Relaxed structures: MnNiF6

Films of MnNiF6 with (11-20) faces were cut to different thicknesses. Each has the bulk's composition, and bare surfaces. The in-plane lattice was held at the bulk's, and all atoms relaxed.

The (11-20) surface of MnNiF6 (R-3), 4.9 Å film, spin-polarized, relaxed in r2SCAN:
16
Lattice="7.1613 -0.0589 0 -0.4024 5.2035 0 0 0 17.4653" pbc="T T F"
F 0.124 3.998 6.425
F 3.108 1.08 6.491
F 5.157 2.558 6.859
Ni 3.413 2.445 7.503
Mn 6.936 2.646 7.515
F 1.605 2.527 7.944
F 6.633 1.022 8.359
F 3.662 4.038 8.361
F 3.908 1.492 9.106
F 6.477 3.679 9.105
F 1.775 0.045 9.522
Ni 7.127 0.068 9.963
Mn 3.202 5.071 9.951
F 5.384 -0.044 10.606
F 0.272 1.492 10.975
F 2.853 3.778 11.04

The (11-20) surface of MnNiF6 (R-3), 4.9 Å film, spin-polarized, relaxed in PBEsol:
16
Lattice="7.182 0 0 -0.3609 5.192 0 0 0 17.4653" pbc="T T F"
F 3.195 1.173 6.338
F 0.206 3.862 6.299
F 5.235 2.666 6.891
Ni 3.445 2.445 7.498
Mn 6.986 2.697 7.5
F 1.589 2.459 7.923
F 6.638 1.093 8.364
F 3.612 4.032 8.471
F 6.62 3.756 8.995
F 3.954 1.503 9.101
F 1.822 0.137 9.542
Ni 7.148 0.151 9.967
Mn 3.245 5.09 9.965
F 4.997 5.122 10.574
F 0.215 1.423 11.127
F 2.844 3.926 11.167

The (11-20) surface of MnNiF6 (R-3), 7.4 Å film, spin-polarized, relaxed in r2SCAN:
24
Lattice="7.1613 -0.0589 0 -0.4024 5.2035 0 0 0 19.9399" pbc="T T F"
F 2.855 1.405 6.257
F 0.193 3.91 6.504
F 5.25 2.526 6.917
Ni 3.375 2.521 7.526
Mn 6.948 2.58 7.587
F 1.511 2.573 8.168
F 6.672 0.92 8.339
F 3.678 4.242 8.481
F 3.926 1.538 9.125
F 6.399 3.482 9.057
F 1.873 -0.005 9.356
Ni 0 0 9.97
Mn 3.581 -0.029 9.97
F 4.886 5.15 10.583
F 2.833 3.607 10.815
F 0.36 1.663 10.883
F 3.081 0.903 11.459
F 0.087 4.224 11.601
F 5.248 2.572 11.772
Mn -0.189 2.565 12.353
Ni 3.384 2.623 12.414
F 1.509 2.619 13.023
F 6.566 1.234 13.435
F 3.904 3.74 13.683

The (11-20) surface of MnNiF6 (R-3), 7.4 Å film, spin-polarized, relaxed in PBEsol:
24
Lattice="7.182 0 0 -0.3609 5.192 0 0 0 19.9399" pbc="T T F"
F 2.896 1.962 5.924
F 0.191 3.896 6.474
F 5.283 2.56 6.921
Ni 3.412 2.55 7.482
Mn 6.99 2.63 7.569
F 1.554 2.504 8.079
F 6.704 0.98 8.357
F 3.697 4.232 8.48
F 3.91 1.553 9.073
F 6.484 3.551 9.053
F 1.502 5.18 9.383
Ni 0 0 9.97
Mn 3.591 0 9.97
F 5.319 0.012 10.557
F 0.337 1.641 10.887
F 2.911 3.639 10.867
F 3.125 0.96 11.459
F 0.118 4.212 11.583
F 5.267 2.688 11.861
Mn -0.169 2.562 12.37
Ni 3.409 2.642 12.458
F 1.538 2.632 13.019
F 6.63 1.296 13.466
F 3.925 3.23 14.016

The (11-20) surface of MnNiF6 (R-3), 9.9 Å film, spin-polarized, relaxed in r2SCAN:
32
Lattice="7.1613 -0.0589 0 -0.4024 5.2035 0 0 0 22.4144" pbc="T T F"
F 2.944 1.288 6.334
F 0.125 3.971 6.522
F 5.207 2.541 6.933
Ni 3.375 2.5 7.536
Mn 6.925 2.62 7.594
F 1.532 2.574 8.072
F 6.667 0.977 8.374
F 3.687 4.205 8.477
F 3.914 1.501 9.14
F 6.405 3.525 9.07
F 1.466 5.173 9.361
Ni 0.001 0.057 10.003
Mn 3.174 5.125 9.966
F 4.876 5.135 10.599
F 2.849 3.55 10.809
F 0.331 1.743 10.959
F 3.048 0.829 11.456
F 0.128 4.226 11.605
F 5.262 2.581 11.815
Ni 3.379 2.515 12.411
Mn -0.197 2.651 12.448
F 1.511 2.603 13.054
F 6.627 1.013 13.275
F 3.733 4.192 13.344
F 6.452 3.511 13.938
F 3.874 1.537 14.04
F 1.848 -0.002 14.342
Mn 3.214 5.097 14.82
Ni 0.004 0.072 14.878
F 5.334 -0.027 15.482
F 2.852 3.804 15.892
F 0.435 1.284 16.08

The (11-20) surface of MnNiF6 (R-3), 9.9 Å film, spin-polarized, relaxed in PBEsol:
32
Lattice="7.182 0 0 -0.3609 5.192 0 0 0 22.4144" pbc="T T F"
F 2.93 1.834 5.937
F 0.13 3.936 6.473
F 5.254 2.556 6.923
Ni 3.395 2.521 7.467
Mn 6.965 2.662 7.569
F 1.551 2.521 8.006
F 6.701 1.03 8.382
F 3.695 4.204 8.471
F 6.485 3.587 9.034
F 3.898 1.526 9.074
F 1.494 5.172 9.383
Ni -0.001 0.045 9.994
Mn 3.227 5.155 9.954
F 4.949 5.178 10.555
F 2.917 3.592 10.844
F 0.318 1.695 10.963
F 3.092 0.901 11.452
F 0.133 4.196 11.571
F 5.282 2.61 11.86
Ni 3.412 2.551 12.42
Mn -0.177 2.633 12.46
F 1.556 2.615 13.031
F 6.695 1.07 13.34
F 3.747 4.201 13.381
F 6.536 3.584 13.943
F 3.892 1.565 14.033
F 1.859 0.075 14.408
Mn 3.267 5.126 14.845
Ni 0.016 0.075 14.948
F 5.339 0.04 15.491
F 2.919 3.852 15.941
F 0.48 0.762 16.478

The (11-20) surface of MnNiF6 (R-3), 12.4 Å film, spin-polarized, relaxed in r2SCAN:
40
Lattice="7.1613 -0.0589 0 -0.4024 5.2035 0 0 0 24.889" pbc="T T F"
F 2.933 1.314 6.337
F 0.12 3.965 6.535
F 5.204 2.534 6.944
Ni 3.372 2.514 7.549
Mn 6.924 2.608 7.602
F 1.53 2.579 8.09
F 6.672 0.961 8.378
F 3.684 4.213 8.503
F 3.919 1.514 9.147
F 6.398 3.505 9.083
F 1.467 5.183 9.378
Ni -0.001 0.034 10.009
Mn 3.175 5.149 9.987
F 4.879 5.141 10.615
F 2.841 3.584 10.845
F 0.339 1.716 10.954
F 3.058 0.875 11.464
F 0.115 4.187 11.613
F 5.255 2.559 11.822
Mn -0.201 2.602 12.444
Ni 3.379 2.572 12.444
F 1.504 2.585 13.067
F 6.644 0.958 13.276
F 3.7 4.269 13.425
F 6.42 3.429 13.935
F 3.918 1.561 14.044
F 1.88 0.003 14.274
Mn 3.584 -0.004 14.902
Ni 6.759 5.111 14.88
F 5.292 -0.038 15.511
F 2.84 3.63 15.742
F 0.361 1.639 15.806
F 3.075 0.931 16.386
F 0.087 4.183 16.511
F 5.229 2.566 16.799
Mn -0.165 2.537 17.287
Ni 3.387 2.631 17.34
F 1.555 2.61 17.945
F 6.639 1.18 18.354
F 3.826 3.831 18.552

The (11-20) surface of MnNiF6 (R-3), 12.4 Å film, spin-polarized, relaxed in PBEsol:
40
Lattice="7.182 0 0 -0.3609 5.192 0 0 0 24.889" pbc="T T F"
F 2.928 1.864 5.93
F 0.133 3.929 6.477
F 5.251 2.556 6.924
Ni 3.395 2.53 7.467
Mn 6.967 2.65 7.566
F 1.554 2.512 8.007
F 6.703 1.015 8.375
F 3.691 4.207 8.484
F 6.482 3.568 9.038
F 3.902 1.534 9.069
F 1.493 5.177 9.387
Ni 7.179 0.027 9.989
Mn 3.225 5.172 9.963
F 4.951 5.183 10.557
F 0.319 1.68 10.948
F 2.91 3.622 10.866
F 3.1 0.94 11.442
F 0.123 4.169 11.571
F 5.277 2.6 11.861
Mn -0.18 2.596 12.444
Ni 3.411 2.596 12.444
F 1.544 2.592 13.028
F 6.699 1.023 13.318
F 3.721 4.252 13.447
F 6.502 3.512 13.941
F 3.911 1.57 14.023
F 1.87 0.009 14.332
Mn 3.596 0.02 14.926
Ni -0.358 5.165 14.9
F 5.328 0.015 15.502
F 2.919 3.658 15.82
F 0.339 1.624 15.851
F 3.13 0.985 16.405
F 0.118 4.177 16.514
F 5.268 2.68 16.882
Mn -0.145 2.542 17.323
Ni 3.427 2.661 17.422
F 1.57 2.636 17.965
F 6.688 1.263 18.412
F 3.893 3.328 18.959
